Relaxed structures: Zr5Ga2C3

In Zr5Ga2C3, every Ga atom was replaced by Si, Zn or Cd. Each began in the structure of Zr5Ga2C3, and the atoms and the lattice relaxed within its symmetry.

Zr5Ga2C3 (R-3m), relaxed in PBEsol (our DFT code):
{"group": "R-3m", "cell": {"a": 3.308, "c": 50.208}, "sites": [["C", "3b", 0, 0, 0.5], ["C", "6c", 0, 0, 0.3613], ["Ga", "6c", 0, 0, 0.0967], ["Zr", "3a", 0, 0, 0], ["Zr", "6c", 0, 0, 0.1917], ["Zr", "6c", 0, 0, 0.2821]]}

Zr5Ga2C3 (R-3m), relaxed in TM (VASP):
{"group": "R-3m", "cell": {"a": 3.319, "c": 50.408}, "sites": [["C", "3b", 0, 0, 0.5], ["C", "6c", 0, 0, 0.3613], ["Ga", "6c", 0, 0, 0.0967], ["Zr", "3a", 0, 0, 0], ["Zr", "6c", 0, 0, 0.1917], ["Zr", "6c", 0, 0, 0.2819]]}

Zr5Ga2C3 (R-3m), relaxed in HSE06 (our DFT code):
{"group": "R-3m", "cell": {"a": 3.324, "c": 50.615}, "sites": [["C", "3b", 0, 0, 0.5], ["C", "6c", 0, 0, 0.3612], ["Ga", "6c", 0, 0, 0.0966], ["Zr", "3a", 0, 0, 0], ["Zr", "6c", 0, 0, 0.1914], ["Zr", "6c", 0, 0, 0.2824]]}

Zr5Ga2C3 (R-3m), relaxed in LDA (CP2K):
{"group": "R-3m", "cell": {"a": 3.286, "c": 49.671}, "sites": [["C", "3b", 0, 0, 0.5], ["C", "6c", 0, 0, 0.3614], ["Ga", "6c", 0, 0, 0.0967], ["Zr", "3a", 0, 0, 0], ["Zr", "6c", 0, 0, 0.1918], ["Zr", "6c", 0, 0, 0.2818]]}

Zr5Si2C3 (R-3m), relaxed in r2SCAN (our DFT code):
{"group": "R-3m", "cell": {"a": 3.337, "c": 48.6}, "sites": [["C", "3b", 0, 0, 0.5], ["C", "6c", 0, 0, 0.3621], ["Si", "6c", 0, 0, 0.0971], ["Zr", "3a", 0, 0, 0], ["Zr", "6c", 0, 0, 0.193], ["Zr", "6c", 0, 0, 0.2794]]}

Zr5Si2C3 (R-3m), relaxed in PBEsol (our DFT code):
{"group": "R-3m", "cell": {"a": 3.298, "c": 48.46}, "sites": [["C", "3b", 0, 0, 0.5], ["C", "6c", 0, 0, 0.362], ["Si", "6c", 0, 0, 0.097], ["Zr", "3a", 0, 0, 0], ["Zr", "6c", 0, 0, 0.1929], ["Zr", "6c", 0, 0, 0.2796]]}

Zr5Si2C3 (R-3m), relaxed in HSE06 (our DFT code):
{"group": "R-3m", "cell": {"a": 3.315, "c": 48.571}, "sites": [["C", "3b", 0, 0, 0.5], ["C", "6c", 0, 0, 0.362], ["Si", "6c", 0, 0, 0.097], ["Zr", "3a", 0, 0, 0], ["Zr", "6c", 0, 0, 0.1929], ["Zr", "6c", 0, 0, 0.2797]]}

Zr5Zn2C3 (R-3m), relaxed in PBEsol (our DFT code):
{"group": "R-3m", "cell": {"a": 3.293, "c": 50.754}, "sites": [["C", "3b", 0, 0, 0.5], ["C", "6c", 0, 0, 0.361], ["Zn", "6c", 0, 0, 0.0965], ["Zr", "3a", 0, 0, 0], ["Zr", "6c", 0, 0, 0.1916], ["Zr", "6c", 0, 0, 0.2824]]}

Zr5Zn2C3 (R-3m), relaxed in HSE06 (our DFT code):
{"group": "R-3m", "cell": {"a": 3.312, "c": 51.692}, "sites": [["C", "3b", 0, 0, 0.5], ["C", "6c", 0, 0, 0.3607], ["Zn", "6c", 0, 0, 0.0964], ["Zr", "3a", 0, 0, 0], ["Zr", "6c", 0, 0, 0.1911], ["Zr", "6c", 0, 0, 0.2832]]}

Zr5Cd2C3 (R-3m), relaxed in PBEsol (our DFT code):
{"group": "R-3m", "cell": {"a": 3.309, "c": 53.251}, "sites": [["C", "3b", 0, 0, 0.5], ["C", "6c", 0, 0, 0.3597], ["Cd", "6c", 0, 0, 0.0959], ["Zr", "3a", 0, 0, 0], ["Zr", "6c", 0, 0, 0.19], ["Zr", "6c", 0, 0, 0.2852]]}

Zr5Cd2C3 (R-3m), relaxed in TM (VASP):
{"group": "R-3m", "cell": {"a": 3.32, "c": 53.64}, "sites": [["C", "3b", 0, 0, 0.5], ["C", "6c", 0, 0, 0.3596], ["Cd", "6c", 0, 0, 0.0958], ["Zr", "3a", 0, 0, 0], ["Zr", "6c", 0, 0, 0.19], ["Zr", "6c", 0, 0, 0.2852]]}

Zr5Cd2C3 (R-3m), relaxed in HSE06 (our DFT code):
{"group": "R-3m", "cell": {"a": 3.327, "c": 54.034}, "sites": [["C", "3b", 0, 0, 0.5], ["C", "6c", 0, 0, 0.3595], ["Cd", "6c", 0, 0, 0.0958], ["Zr", "3a", 0, 0, 0], ["Zr", "6c", 0, 0, 0.1897], ["Zr", "6c", 0, 0, 0.2857]]}

Zr5Cd2C3 (R-3m), relaxed in LDA (CP2K):
{"group": "R-3m", "cell": {"a": 3.284, "c": 52.738}, "sites": [["C", "3b", 0, 0, 0.5], ["C", "6c", 0, 0, 0.3598], ["Cd", "6c", 0, 0, 0.0959], ["Zr", "3a", 0, 0, 0], ["Zr", "6c", 0, 0, 0.1901], ["Zr", "6c", 0, 0, 0.285]]}

Zr5Si2C3 (R-3m), held on the lattice of Zr5Ga2C3, relaxed in r2SCAN (our DFT code):
{"group": "R-3m", "cell": {"a": 3.34, "c": 50.468}, "sites": [["C", "3b", 0, 0, 0.5], ["C", "6c", 0, 0, 0.3618], ["Si", "6c", 0, 0, 0.0968], ["Zr", "3a", 0, 0, 0], ["Zr", "6c", 0, 0, 0.1924], ["Zr", "6c", 0, 0, 0.2804]]}

Zr5Si2C3 (R-3m), held on the lattice of Zr5Ga2C3, relaxed in PBEsol (our DFT code):
{"group": "R-3m", "cell": {"a": 3.308, "c": 50.208}, "sites": [["C", "3b", 0, 0, 0.5], ["C", "6c", 0, 0, 0.3616], ["Si", "6c", 0, 0, 0.0968], ["Zr", "3a", 0, 0, 0], ["Zr", "6c", 0, 0, 0.1924], ["Zr", "6c", 0, 0, 0.2805]]}

Zr5Si2C3 (R-3m), held on the lattice of Zr5Ga2C3, relaxed in HSE06 (our DFT code):
{"group": "R-3m", "cell": {"a": 3.324, "c": 50.62}, "sites": [["C", "3b", 0, 0, 0.5], ["C", "6c", 0, 0, 0.3616], ["Si", "6c", 0, 0, 0.0967], ["Zr", "3a", 0, 0, 0], ["Zr", "6c", 0, 0, 0.1922], ["Zr", "6c", 0, 0, 0.2808]]}
